Relaxed structures: amorphous Al44Si34La15Hf7 oxynitride with 46% N

A learned potential made each cell by melting and quenching, and DFT then relaxed it at 0 K.

A cell of the glass, with its volume free (Al18Hf3La6N26O31Si14), relaxed in r2SCAN+rVV10:
98
Lattice="10.7142 0 0 0 10.7142 0 0 0 10.7142" pbc="T T T"
Si 7.761 6.949 0.247
Al 2.803 1.272 0.3
Al 9.053 4.149 0.302
O 1.386 2.435 0.359
N 1.04 5.424 0.409
O 2.835 8.816 0.37
N 4.418 1.965 0.646
Al 0.294 0.981 0.748
Si 9.531 9.17 0.901
O 7.571 1.105 0.964
Al 2.758 6.05 1.023
N 10.687 7.929 1.065
N 4.174 4.761 1.158
O 1.741 0.236 1.384
O 6.351 3.408 1.48
Al 5.673 6.011 1.473
Si 4.707 3.22 1.742
O 7.465 6.532 1.816
Hf 1.85 8.911 2.091
Si 8.463 0.764 2.233
O 10.09 1.537 2.172
N 9.134 3.926 2.16
N 8.993 9.854 2.371
N 2.424 6.979 2.516
O 5.087 6.991 2.782
Al 7.472 3.409 2.9
La 0.198 6.082 2.92
Si 10.303 3.052 3.093
O 4.416 2.852 3.317
N 1.061 3.826 3.266
N 7.791 1.598 3.526
O 0.39 8.532 3.839
N 2.966 9.37 3.776
Al 3.731 7.531 3.871
N 6.479 4.441 4.036
Al 9.575 9.366 4.03
La 7.1 6.736 4.201
Si 5.121 3.681 4.608
O 9.356 5.743 4.581
Al 2.145 3.662 4.71
Al 3.349 0.124 4.801
N 9.901 2.639 4.844
Si 8.674 1.35 4.948
N 9.977 0.111 5.076
O 4.997 0.467 5.14
O 2.252 1.807 5.073
Al 1.694 8.698 5.143
O 8.3 8.738 5.074
O 3.725 4.311 5.246
O 5.005 7.678 5.212
O 2.464 7.127 5.352
Al 0.559 1.437 5.56
O 5.563 2.801 5.968
Hf 9.927 4.595 6.023
O 2.395 10.134 6.144
N 7.619 0.832 6.218
O 1.219 4.295 6.184
Si 5.907 1.199 6.26
Al 7.722 9.641 6.467
O 6.831 6.589 6.627
O 0.412 8.493 6.563
Si 5.587 7.65 6.707
Al 10.325 10.081 6.755
O 8.613 3.582 7.168
N 6.183 9.138 7.225
O 9.546 6.093 7.316
N 0.5 0.862 7.371
La 3.509 2.613 7.623
La 2.254 6.493 7.574
Al 9.995 7.694 7.747
N 5.204 0.982 7.826
O 4.614 6.968 7.85
Al 1.955 10.485 7.849
N 9.036 9.341 7.897
La 7.254 5.091 8.316
O 2.418 8.847 8.447
La 9.189 1.864 8.456
Si 5.802 10.228 8.487
O 5.273 3.759 9.073
O 0.346 7.256 9.089
N 7.23 0.235 9.241
N 2.47 4.038 9.175
N 2.734 0.468 9.374
Si 8.507 9.848 9.527
Al 4.911 7.457 9.583
N 4.897 9.297 9.593
Si 3.232 9.559 9.718
O 10.336 3.546 9.844
O 7.832 3.268 9.992
Al 4.043 4.618 9.992
O 3.527 6.416 10.072
Si 1.182 3.909 10.257
Hf 6.314 1.952 10.395
N 9.051 5.935 10.447
N 6.229 6.476 10.36
N 9.867 10.545 10.492
Si 10.652 6.666 10.56
N 8.244 8.557 10.615

A cell of the glass, with its volume free (Al19Hf3La6N27O31Si14), relaxed in r2SCAN+rVV10:
100
Lattice="10.6561 0 0 0 10.6561 0 0 0 10.6561" pbc="T T T"
Hf 0.965 4.299 0.339
Al 6.011 8.844 0.352
O 9.736 3.688 0.467
N 2.259 6.419 0.497
La 9.391 9.622 0.538
Si 3.224 7.817 0.874
O 2.556 1.582 1.1
O 9.584 7.2 1.18
N 6.778 7.512 1.255
O 6.165 10.366 1.335
Al 1.603 0.104 1.549
Al 4.579 3.53 1.55
N 5.831 4.904 1.504
N 2.448 9.181 1.576
O 10.571 0.177 2.029
Si 5.639 6.608 2.08
N 5.387 2.045 2.348
N 0.925 4 2.349
N 4.077 7.293 2.313
Al 2.149 2.603 2.6
O 8.546 9.249 2.608
Si 5.815 0.491 2.749
O 8.562 5.084 2.722
N 3.477 3.732 2.997
Al 6.913 4.605 3.044
Hf 8.373 7.213 2.975
Al 9.899 3.991 3.094
Al 3.419 8.922 3.129
O 1.732 1.076 3.325
La 2.317 5.773 3.401
O 4.716 10.089 3.435
N 9.311 2.32 3.467
N 6.33 6.312 3.643
Al 10.613 0.993 3.662
N 7.14 0.543 3.996
Al 4.723 2.892 4.1
N 10.186 7.215 4.068
Si 8.257 9.849 4.093
Si 7.961 2.059 4.428
O 2.124 8.735 4.367
N 6.774 3.363 4.456
Al 0.293 8.756 4.652
N 9.812 10.27 4.744
O 10.272 4.52 4.829
O 7.47 8.605 4.755
Si 5.296 6.296 5.052
N 4.604 4.667 5.227
O 4.416 1.614 5.303
O 0.574 1.676 5.529
N 4.321 7.597 5.463
Al 10.431 6.18 5.553
La 5.413 9.83 5.728
Al 10.298 3.119 5.904
Si 6.107 4.188 5.854
O 1.743 6.209 5.895
N 8.689 2.007 6.077
O 6.62 5.765 6.095
Al 2.551 8.119 6.074
O 0.7 8.624 6.389
Al 9.98 0.452 6.46
La 2.711 1.54 6.778
Al 2.133 4.922 7.083
O 3.209 9.564 7.114
O 6.476 3.357 7.174
O 0.555 4.078 7.166
N 9.606 6.468 7.161
Si 7.792 2.409 7.495
O 3.341 3.688 7.54
O 6.61 9.055 7.513
O 9.124 9.826 7.622
Al 10.358 8.123 7.85
O 0.394 0.835 7.88
La 7.176 6.841 8.059
N 7.102 1.03 8.166
Al 9.866 4.957 8.211
Si 7.598 10.095 8.261
N 8.926 3.332 8.397
O 2.609 5.72 8.625
N 1.341 8.148 8.88
Al 3.99 4.539 9
N 3.492 0.913 9.18
O 5.539 5.29 9.174
Hf 2.838 9.554 9.155
Si 0.335 1.238 9.447
O 9.296 7.967 9.386
Si 1.607 6.676 9.604
N 1.25 2.642 9.738
N 0.131 5.735 9.7
N 8.145 5.633 9.833
O 7.221 9.693 9.848
Si 8.805 2.945 10.049
O 9.432 1.353 10.066
La 5.744 1.239 10.187
Si 2.81 2.099 10.178
Si 9.377 6.597 10.344
N 4.283 8.54 10.267
O 1.015 10.622 10.269
O 7.226 3.062 10.502
N 3.852 3.42 10.474
Al 6.67 4.853 10.488

A cell of the glass, with its volume free (Al18Hf3La6N26O31Si14), relaxed in r2SCAN+rVV10:
98
Lattice="10.6796 0 0 0 10.6796 0 0 0 10.6796" pbc="T T T"
Al 4.512 1.694 0.023
O 1.657 2.793 0.04
N 5.853 5.967 0.147
La 2.44 9.596 0.598
Al 4.382 6.977 0.68
O 6.086 2.093 0.955
Al 9.761 2.066 0.969
La 1.392 5.295 0.971
N 4.781 8.803 0.952
Al 7.437 6.133 1.08
N 9.857 3.897 1.154
N 7.196 10.301 1.338
N 10.678 8.104 1.392
Si 1.827 2.179 1.598
O 0.51 1.143 1.684
N 3.38 1.508 1.744
O 3.615 5.793 1.765
Si 6.887 1.141 2.09
N 8.377 1.978 2.364
O 7.077 7.346 2.368
N 7.642 4.931 2.473
Si 8.868 3.7 2.566
O 1.64 3.429 2.655
La 5.068 4.447 2.778
Hf 5.981 9.178 2.772
La 9.404 10.022 2.794
O 2.159 8.949 2.95
Al 0.757 7.728 3.034
O 0.952 5.982 3.211
N 5.8 0.725 3.389
Al 3.942 1.335 3.485
Si 7.563 6.28 3.544
Al 0.762 4.362 3.947
N 4.537 8.416 3.99
O 7.566 9.14 4.043
N 9.661 3.825 4.142
O 8.937 6.663 4.273
O 10.65 8.696 4.275
Si 3.072 9.278 4.309
N 4.349 2.852 4.452
O 6.345 6.025 4.548
O 3.823 5.721 4.619
N 3.15 0.237 4.8
O 7.097 3.369 4.951
Si 4.08 7.256 5.152
Hf 6.066 1.715 5.274
O 9.155 10.676 5.297
Al 3.496 4.164 5.428
Si 8.598 3.776 5.487
N 1.654 4.143 5.559
N 2.636 8.238 5.653
Al 7.792 9.486 5.73
Si 9.105 6.594 5.906
O 0.444 1.305 6.259
O 0.014 6.588 6.323
La 0.417 9.013 6.429
Si 9.544 1.049 6.459
N 8.377 5.175 6.465
O 8.601 8.054 6.474
N 6.704 10.665 6.507
Al 3.446 0.809 6.551
O 8.82 2.491 6.558
Hf 6.001 5.582 6.552
Al 1.163 2.81 6.749
N 4.919 7.287 6.659
Al 1.106 5.331 6.89
N 4.491 4.32 6.972
N 5.026 1.725 7.12
Al 3.63 8.432 7.291
O 4.18 10.096 7.522
N 2.588 2.14 7.68
O 9.423 0.08 7.772
Si 5.676 0.26 7.816
O 0.324 3.984 7.803
O 2.31 6.017 7.916
Si 4.168 2.988 7.955
O 6.647 5.643 8.448
O 2.184 8.536 8.394
Si 1.865 7.058 9.059
La 9.224 4.638 9.16
O 6.366 8.612 9.2
Si 9.847 0.087 9.375
O 0.77 0.372 9.386
Al 1.995 1.619 9.378
N 5.969 0.575 9.493
Al 6.866 7.038 9.509
N 4.469 3.248 9.606
N 0.317 6.708 9.615
O 7.283 3.469 9.674
Al 5.823 4.489 9.673
O 9.671 9.203 9.807
O 3.287 0.62 9.985
Al 7.248 1.764 10.095
N 9.034 1.322 10.159
N 8.478 6.804 10.437
O 2.883 7.067 10.352
Si 9.955 7.731 10.559
Al 6.108 9.683 10.552

A cell of the glass, with its volume free (Al18Hf3La7N27O31Si14), relaxed in r2SCAN+rVV10:
100
Lattice="10.7721 0 0 0 10.7721 0 0 0 10.7721" pbc="T T T"
Hf 8.055 2.272 0.021
N 3.59 6.496 0.109
N 4.499 9.208 0.083
Hf 2.775 4.612 0.18
N 9.895 3.153 0.298
Al 0.042 1.335 0.552
N 7.703 8.5 0.711
N 4.875 1.05 0.803
La 0.75 7.105 0.904
Al 8.438 10.113 0.9
Al 5.062 2.981 0.955
O 6.789 3.301 0.981
N 9.458 5.935 1.039
Si 5.036 5.99 1.018
Al 5.944 8.603 1.219
O 7.509 0.801 1.438
Si 10.084 4.404 1.539
O 1.076 4.547 1.61
La 2.715 10.545 1.679
N 4.326 4.511 1.784
O 0.714 9.07 1.985
Si 5.978 0.789 2.057
N 5.407 7.157 2.202
N 0.399 0.971 2.307
O 9.152 9.927 2.544
O 6.062 9.955 2.565
Si 10.744 10.228 2.893
N 5.671 2.017 3.124
N 9.56 3.974 3.096
O 2.991 1.447 3.25
La 8.191 6.249 3.21
O 3.071 8.806 3.34
Al 7.66 9.823 3.499
Al 4.842 4.57 3.574
Al 4.276 7.439 3.594
La 1.104 3.014 3.725
O 6.572 4.737 3.771
Si 4.327 1.792 4.128
La 7.796 2.864 4.291
O 4.041 5.907 4.403
O 7.724 0.473 4.465
O 1.588 7.169 4.479
N 7.93 8.414 4.549
N 0.41 9.697 4.498
Si 1.914 8.729 4.551
O 4.061 3.329 4.677
O 5.135 8.342 4.83
O 4.58 0.642 5.202
O 1.272 4.542 5.387
O 9.874 6.809 5.358
Si 6.617 8.18 5.581
Al 9.79 8.571 5.552
O 0.744 1.557 5.723
Al 0.705 6.178 5.655
Al 4.512 9.807 5.79
N 2.69 9.411 5.988
Al 7.617 10.704 6.12
O 6.772 6.706 6.204
O 7.754 4.168 6.337
Al 0.997 10.492 6.256
La 3.392 4.884 6.509
N 6.249 9.545 6.575
O 9.068 9.885 6.555
O 0.409 8.856 6.934
O 7.539 1.402 6.995
Si 7.056 5.446 7.168
N 1.67 6.54 7.232
Si 0.798 2.176 7.264
Al 2.495 8.26 7.522
O 5.047 2.159 7.557
O 2.311 2.858 7.631
O 5.56 5.01 7.736
N 10.324 3.119 7.943
Al 8.577 3.653 7.886
N 0.88 0.575 7.978
Si 6.423 1.574 8.171
N 4.343 8.215 8.29
Al 6.076 9.055 8.359
N 8.061 5.368 8.53
Al 3.725 2.349 8.652
La 9.827 9.472 8.702
Si 1.029 6.626 8.81
O 7.606 8.256 8.78
N 7.21 2.86 9.035
N 6.146 0.118 9.12
O 10.285 7.202 9.331
Si 1.733 0.686 9.416
N 3.385 0.654 9.356
Al 6.038 4.445 9.407
N 1.953 8.024 9.435
Al 0.223 3.629 9.574
N 1.231 5.166 9.69
Si 3.66 7.946 9.847
N 4.314 3.536 9.979
Si 4.771 0.044 10.146
O 1.314 2.222 10.164
Hf 8.102 6.73 10.156
O 9.33 0.452 10.598
O 1.04 10.625 10.619
N 6.296 5.818 10.664

A cell of the glass, with its volume free (Al18Hf3La6N26O31Si14), relaxed in r2SCAN+rVV10:
98
Lattice="10.6036 0 0 0 10.6036 0 0 0 10.6036" pbc="T T T"
La 9.646 10.287 0.075
Si 0.693 7.41 0.22
N 3.271 9.821 0.244
Al 4.943 10.463 0.158
N 5.017 6.053 0.457
N 5.785 3.412 0.977
O 0.308 3.571 0.998
N 0.886 8.915 1.014
Si 7.512 3.37 1.169
Al 3.353 6.335 1.159
N 10.421 6.357 1.201
O 6.23 10.019 1.227
Al 8.587 6.282 1.297
La 1.789 1.536 1.601
Si 2.576 9.182 1.673
Al 5.774 5.136 1.788
Al 0.6 4.963 2.019
N 7.672 4.827 2.148
O 2.388 4.997 2.206
N 10.042 0.521 2.263
N 7.576 2.146 2.318
O 8.157 7.612 2.34
N 3.226 7.756 2.283
O 3.723 2.612 2.587
Al 5.475 2.229 2.661
Si 6.225 9.899 2.835
Si 8.688 1.08 3.043
N 2.376 10.319 2.996
N 5.265 5.878 3.354
La 10.579 8.928 3.436
O 7.768 10.308 3.374
O 10.244 4.598 3.462
N 5.315 0.534 3.585
Al 2.822 3.765 3.552
Al 7.771 3.608 3.748
Al 4.322 7.464 3.715
O 1.407 2.699 3.798
Hf 7.254 6.729 3.88
N 5.959 8.536 3.896
N 5.972 3.303 4.17
Al 3.57 0.362 4.287
N 8.934 2.108 4.525
Al 10.513 3.164 4.517
O 8.151 4.941 4.845
Al 5.145 4.902 4.947
Al 9.846 5.661 4.934
O 9.072 7.32 4.881
O 0.91 6.283 5.041
N 3.269 4.531 5.18
O 3.873 1.895 5.304
N 3.347 7.276 5.323
Si 5.452 2.316 5.427
O 1.088 8.996 5.545
Hf 6.673 9.853 5.473
Si 2.371 5.914 5.667
O 6.156 6.142 5.73
O 3.567 9.944 5.8
N 8.651 10.221 5.776
Si 8.514 1.26 6.037
O 10.324 4.194 5.989
Si 2.62 8.63 5.995
N 6.594 1.303 6.317
O 5.332 3.595 6.587
La 9.782 8.624 7.013
N 6.548 8.657 7.107
Al 6.711 6.849 7.17
Hf 3.374 3.414 7.265
N 9.173 1.994 7.39
N 2.063 5.412 7.384
O 1.324 2.596 7.507
Al 0.577 4.281 7.508
O 8.474 6.401 7.536
La 7.741 4.007 7.745
O 2.476 8.285 7.666
O 4.002 1.533 7.812
O 0.45 10.583 7.923
Al 5.716 1.323 8.006
Si 0.041 1.549 8.091
O 5.964 5.87 8.423
Al 1.862 6.844 8.572
Si 6.719 9.156 8.709
La 2.683 10.456 8.688
N 10.087 4.476 8.956
O 8.257 9.507 9.009
O 5.751 10.484 9.047
O 6.22 2.628 9.058
O 3.865 3.78 9.233
Al 9.313 6.208 9.154
N 0.114 7.444 9.174
O 5.999 8.139 9.726
N 0.129 1.748 9.785
Si 6.173 6.504 9.945
Si 4.965 2.965 10.124
Si 10.13 3.293 10.206
N 7.843 6.19 10.248
O 2.211 6.697 10.371
O 8.487 3.147 10.502
O 4.333 1.531 10.585

A cell of the glass, with its volume free (Al18Hf3La6N26O31Si14), relaxed in r2SCAN+rVV10:
98
Lattice="10.5922 0 0 0 10.5922 0 0 0 10.5922" pbc="T T T"
O 10.589 8.738 0.001
O 1.014 6.016 0.17
O 1.329 2.785 0.291
O 5.47 9.568 0.32
Si 7.089 6.528 0.528
O 2.836 0.042 0.587
O 5.444 6.711 0.557
Al 1.22 0.945 0.67
Al 7.595 1.849 0.744
Si 10.365 3.401 0.661
N 7.744 8.118 0.717
O 9.419 2.147 1.076
Al 9.494 8.551 1.382
O 0.066 4.362 1.949
O 7.516 5.641 1.871
N 2.971 6.407 1.913
Al 1.099 6 1.981
Al 4.662 7.057 2.066
La 2.151 8.975 2.342
N 0.686 0.6 2.375
N 0.016 7.482 2.436
O 8.944 9.874 2.474
Al 9.441 1.015 2.599
N 7.357 1.687 2.659
La 6.589 9.911 2.678
N 4.491 8.654 2.937
Si 6.998 5.677 3.433
N 5.354 6.093 3.518
Al 3.43 5.418 3.612
O 1.641 5.28 3.699
Hf 0.135 4.027 4.032
O 7.772 7.238 3.985
Al 9.745 7.274 3.992
O 2.712 10.537 4.041
Al 1.174 0.85 4.115
N 9.478 2.33 4.054
Si 7.718 2.653 4.079
O 4.023 3.836 4.28
O 1.66 2.56 4.418
N 7.371 4.353 4.484
O 9.621 5.625 4.475
Al 4.68 7.681 4.466
O 5.425 0.051 4.658
O 3.379 6.631 5.04
Si 3.867 0.054 5.17
Si 3.039 2.99 5.27
O 10.547 8.025 5.395
N 0.221 0.321 5.648
Si 7.415 7.872 5.583
N 8.01 9.467 5.555
N 7.463 1.928 5.719
Al 6.769 0.191 5.859
N 5.766 7.909 5.854
N 3.575 1.517 5.97
Al 8.714 5.038 6.053
Al 9.77 9.453 6.146
Hf 9.745 1.959 6.209
N 10.431 4.1 6.179
O 3.52 9.41 6.234
La 5.311 5.175 6.41
N 2.667 4.105 6.478
La 1.649 6.665 6.511
N 7.976 6.655 6.602
Si 1.169 3.765 7.203
O 5.704 0.139 7.278
Si 7.272 2.563 7.38
Al 4.503 1.52 7.556
O 0.744 2.228 7.584
N 8.001 4.078 7.6
Hf 4.996 8.707 7.59
La 1.707 0.062 7.824
O 8.505 1.449 7.925
N 5.657 2.851 7.874
O 4.221 6.846 7.884
N 9.871 9.472 8.042
Al 8.127 7.055 8.378
O 1.657 8.143 8.513
N 1.437 4.698 8.64
O 3.125 1.827 8.715
N 9.982 6.766 8.678
O 6.858 8.527 8.766
O 3.925 9.909 8.947
Si 0.075 8.296 9.021
Al 9.263 0.299 9.165
Si 8.018 4.305 9.38
Al 2.448 3.247 9.508
Si 0.14 5.477 9.489
N 7.43 5.886 9.602
Al 5.391 3.004 9.745
O 0.306 0.666 9.79
O 3.95 4.048 9.998
N 9.668 4.242 9.977
La 3.291 6.292 9.975
N 7.097 3.234 10.295
Si 7.035 9.311 10.265
Si 4.279 0.035 10.376
N 7.858 0.179 10.39
O 5.032 1.444 10.518
